Hf6HgBiPb (P-6)

This crystal was derived from Zr6ZnBi2 (P-62m; itself a constructed crystal) by replacing Zr by Hf, then replacing Zn by Hg, then replacing 50% of the Bi by Pb in an ordered pattern.

Method
r2SCAN: meta-GGA DFT (our DFT code), gave the structure
HSE06: hybrid DFT (our DFT code), relaxed for itself
PBEsol: plane-wave DFT (our DFT code), relaxed for itself
PET-OMAD-S: machine-learned potential, relaxed for itself

Computing times, on virtual CPUs of a shared AMD EPYC server
Method | k-points | One run
r2SCAN (our DFT code) | 5×5×8 | 90 s on 1 CPU
r2SCAN (VASP) | 5×5×8 | not given
PBEsol (our DFT code) | 5×5×8 | 58 s on 1 CPU
rMGGAC (VASP) | 5×5×8 | not given
r2SCAN+rVV10 (our DFT code) | 5×5×8 | 1.7 min on 1 CPU
HSE06 (our DFT code) | 5×5×8 | 92 s on 8 CPUs
HISS (our DFT code) | 5×5×8 | 94 s on 8 CPUs
PET-OMAD-S | n/a | under 1 s on 1 CPU
One run is the wall time to compute the 9-atom cell from scratch, at fixed geometry with those k-points, plus any analysis of its bands, orbitals and charges, which differs between methods.

HSE06 tends to make a metal's bands too wide and its moments too large, so a GGA is often nearer to measurement. The density of states is a broadened average over interpolated bands, and can be 20% or more from the value at the Fermi level itself.

Structure
data_Hf6HgBiPb
_symmetry_space_group_name_H-M 'P-6'
_symmetry_Int_Tables_number 174
_cell_length_a 7.803
_cell_length_b 7.803
_cell_length_c 3.844
_cell_angle_alpha 90
_cell_angle_beta 90
_cell_angle_gamma 120
loop_
_atom_site_label
_atom_site_fract_x
_atom_site_fract_y
_atom_site_fract_z
Hg1 0 0 0
Hf1 0.0007 0.3996 0
Hf2 0.2532 0.2561 0.5
Pb1 0.3333 0.6667 0.5
Bi1 0.6667 0.3333 0.5

Properties
Method | Formation energy (eV/atom) | Volume per atom (Å³) | Bulk modulus (GPa) | Density of states within 0.4 eV of E_F (states/eV per atom)
r2SCAN | −0.114 | 22.52 | n/a | 0.57
HSE06 | −0.134 | 22.62 | n/a | 0.46
PBEsol | −0.116 | 22.01 | n/a | 0.64
PET-OMAD-S | −0.115 | 21.93 | 112 | n/a

It has no band gap in r2SCAN, and the states at the Fermi level are mainly Hf d. It has none in HSE06 or HISS either.

Stability
At 0 K, PET-OMAD-S finds no imaginary vibration in a supercell of 18 atoms.